Relaxed structures: Pm-3m AuZn(110) on P-4m2 InGaSb2(100) [zincblende (110)]

2 cells of AuZn(110) on 1 of InGaSb2(100), with [1-10] along [010]; the film is strained by +1.7% and +0.1% in the plane and −0.9% along its normal. The learned potential PET-MAD placed the film on the substrate, for up to three pairs of terminations. DFT then relaxed up to 6 Å on each side of the interface, with the rest of the substrate held and the rest of the film rigid, and the same atoms of each slab alone.

The interface (12 Au, 5 Ga, 5 In, 10 Sb and 12 Zn atoms), relaxed in r2SCAN+rVV10:
44
Lattice="4.4447 0 0 0 6.3882 0 0 0 48" pbc="T T F"
Sb 4.442 1.559 7.174
Ga 2.219 2.757 8.035
In 0.003 0.079 9.607
Sb 2.222 4.736 9.768
Sb 0 1.708 11.935
Ga 2.222 3.194 11.935
In 0 0 14.157
Sb 2.222 4.681 14.157
Sb 0 1.708 16.38
Ga 2.222 3.194 16.38
In 0 0 18.602
Sb 2.222 4.681 18.602
Sb 0 1.708 20.824
Ga 2.222 3.194 20.824
Sb 2.216 4.69 23.015
In 4.438 0.004 23.061
Ga 2.207 3.18 25.195
Sb 4.435 1.705 25.296
Sb 2.234 4.642 27.421
In 0.015 0.094 27.606
Zn 2.713 3.135 29.626
Au 0.467 1.655 29.836
Zn 2.674 0.156 29.949
Au 0.498 4.739 30.017
Au 2.642 1.73 32.047
Au 2.676 4.83 32.003
Zn 0.437 0.07 32.095
Zn 0.432 3.202 32.103
Zn 2.508 0.039 34.21
Zn 2.508 3.28 34.248
Au 0.295 1.646 34.279
Au 0.279 4.847 34.254
Zn 0.337 0.055 36.431
Au 2.559 1.652 36.431
Zn 0.337 3.249 36.431
Au 2.559 4.846 36.431
Zn 2.557 0.056 38.62
Au 0.335 1.653 38.589
Zn 2.557 3.25 38.62
Au 0.335 4.847 38.589
Au 2.555 1.65 40.772
Au 2.555 4.844 40.772
Zn 0.332 0.053 40.861
Zn 0.332 3.247 40.861

The strained slab of Pm-3m AuZn(110) alone (12 Au and 12 Zn atoms), relaxed in r2SCAN+rVV10:
24
Lattice="4.4447 0 0 0 6.3882 0 0 0 25.6" pbc="T T F"
Zn 2.491 0.042 7.28
Zn 2.491 3.239 7.279
Au 0.269 1.64 7.353
Au 0.268 4.835 7.351
Zn 0.264 0.042 9.488
Au 2.488 1.639 9.541
Zn 0.265 3.238 9.487
Au 2.487 4.833 9.544
Zn 2.492 0.044 11.721
Au 0.272 1.64 11.691
Zn 2.491 3.236 11.721
Au 0.27 4.833 11.692
Zn 0.333 0.043 13.886
Au 2.556 1.64 13.886
Zn 0.333 3.237 13.886
Au 2.556 4.834 13.886
Au 0.331 1.641 16.044
Au 0.331 4.835 16.044
Zn 2.554 0.043 16.075
Zn 2.554 3.237 16.075
Au 2.551 1.638 18.227
Au 2.551 4.832 18.227
Zn 0.329 0.041 18.316
Zn 0.329 3.235 18.316

The interface (12 Au, 5 Ga, 5 In, 10 Sb and 12 Zn atoms), relaxed in r2SCAN+rVV10:
44
Lattice="4.4447 0 0 0 6.3882 0 0 0 48" pbc="T T F"
Sb 2.215 4.46 7.291
In 4.438 5.939 8.042
Sb 0.003 1.752 9.734
Ga 2.228 3.246 9.674
In 0 0 11.951
Sb 2.222 4.681 11.951
Sb 0 1.708 14.174
Ga 2.222 3.194 14.174
In 0 0 16.396
Sb 2.222 4.681 16.396
Sb 0 1.708 18.618
Ga 2.222 3.194 18.618
In 0 0 20.84
Sb 2.222 4.681 20.84
Sb 0.014 1.709 23.063
Ga 2.237 3.187 23.05
In 0.011 6.337 25.239
Sb 2.237 4.649 25.28
Sb 0.081 1.665 27.495
Ga 2.345 3.328 27.612
Au 2.853 4.83 29.628
Zn 0.66 6.313 29.575
Zn 0.636 3.362 29.836
Au 2.91 1.463 29.935
Au 0.688 1.633 31.909
Zn 2.889 3.259 31.947
Au 0.647 4.893 31.952
Zn 2.881 6.346 32.017
Zn 0.554 0.065 34.149
Au 2.756 1.641 34.149
Zn 0.549 3.213 34.121
Au 2.8 4.802 34.185
Zn 2.83 0.031 36.334
Au 0.608 1.628 36.334
Zn 2.83 3.225 36.334
Au 0.608 4.822 36.334
Zn 0.606 0.031 38.523
Au 2.828 1.629 38.492
Zn 0.606 3.225 38.523
Au 2.828 4.823 38.492
Au 0.603 1.626 40.675
Au 0.603 4.82 40.675
Zn 2.825 0.029 40.764
Zn 2.825 3.223 40.764
